Relaxed structures: Nb(110) on Nb2C(0001) (anti-CdI2 structure)

The metal film is strained to fit the substrate, and the learned potential PET-MAD placed it. DFT then relaxed the substrate's upper half and the film's two nearest planes, with the rest of the film rigid.

The substrate's slab alone (18 C and 36 Nb atoms), relaxed in r2SCAN+rVV10:
54
Lattice="0 5.416 0 -14.0712 -2.708 0 0 0 28.0523" pbc="T T F"
Nb -12.508 -1.805 5.5
Nb -9.381 -1.805 5.5
Nb -10.944 0.903 5.5
Nb -7.817 0.903 5.5
Nb -4.691 0.903 5.5
Nb -1.563 0.903 5.5
Nb -6.254 3.611 5.5
Nb -3.127 3.611 5.5
Nb 0 3.611 5.5
C -12.508 0 6.696
C -9.381 0 6.696
C -6.254 0 6.696
C -3.127 0 6.696
C 0 0 6.696
C -10.944 2.708 6.696
C -7.817 2.708 6.696
C -4.69 2.708 6.696
C -1.563 2.708 6.696
Nb -10.944 -0.903 7.938
Nb -7.817 -0.903 7.938
Nb -4.69 -0.903 7.938
Nb -12.508 1.805 7.938
Nb -9.381 1.805 7.938
Nb -6.254 1.805 7.938
Nb -3.127 1.805 7.938
Nb 0 1.805 7.938
Nb -1.563 4.513 7.938
Nb -12.508 -1.804 10.459
Nb -9.381 -1.804 10.459
Nb -10.944 0.904 10.459
Nb -7.818 0.904 10.459
Nb -4.691 0.904 10.459
Nb -1.564 0.904 10.459
Nb -6.254 3.612 10.459
Nb -3.127 3.612 10.459
Nb 0 3.612 10.459
C -12.507 0.003 11.699
C -9.38 0.003 11.699
C -6.254 0.003 11.699
C -3.127 0.003 11.699
C 0 0.003 11.699
C -10.944 2.711 11.699
C -7.817 2.711 11.699
C -4.69 2.711 11.699
C -1.563 2.711 11.699
Nb -10.944 -0.898 12.895
Nb -7.817 -0.898 12.895
Nb -4.69 -0.899 12.895
Nb -12.507 1.81 12.895
Nb -9.38 1.81 12.895
Nb -6.253 1.81 12.895
Nb -3.126 1.81 12.895
Nb 0.001 1.81 12.895
Nb -1.563 4.518 12.895

The strained film alone (40 Nb atoms), relaxed in r2SCAN+rVV10:
40
Lattice="0 5.416 0 -14.0712 -2.708 0 0 0 28.0523" pbc="T T F"
Nb -11.732 -0.279 15.194
Nb -8.918 0.263 15.194
Nb -6.104 0.804 15.194
Nb -3.29 1.346 15.194
Nb -0.475 1.888 15.194
Nb -13.139 2.158 15.194
Nb -10.325 2.7 15.194
Nb -7.511 3.241 15.194
Nb -4.697 3.783 15.194
Nb -1.883 4.325 15.194
Nb -12.436 -1.768 17.438
Nb -9.622 -1.227 17.438
Nb -6.807 -0.685 17.438
Nb -3.993 -0.143 17.438
Nb -1.179 0.398 17.438
Nb -13.843 0.669 17.438
Nb -11.029 1.211 17.438
Nb -8.214 1.752 17.438
Nb -5.4 2.294 17.438
Nb -2.586 2.835 17.438
Nb -11.731 -0.279 19.782
Nb -8.917 0.263 19.782
Nb -6.102 0.804 19.782
Nb -3.288 1.346 19.782
Nb -0.474 1.888 19.782
Nb -13.138 2.159 19.782
Nb -10.324 2.7 19.782
Nb -7.509 3.242 19.782
Nb -4.695 3.783 19.782
Nb -1.881 4.325 19.782
Nb -12.434 -1.768 22.112
Nb -9.62 -1.227 22.112
Nb -6.806 -0.685 22.112
Nb -3.992 -0.143 22.112
Nb -1.177 0.398 22.112
Nb -13.841 0.669 22.112
Nb -11.027 1.211 22.112
Nb -8.213 1.752 22.112
Nb -5.399 2.294 22.112
Nb -2.585 2.836 22.112
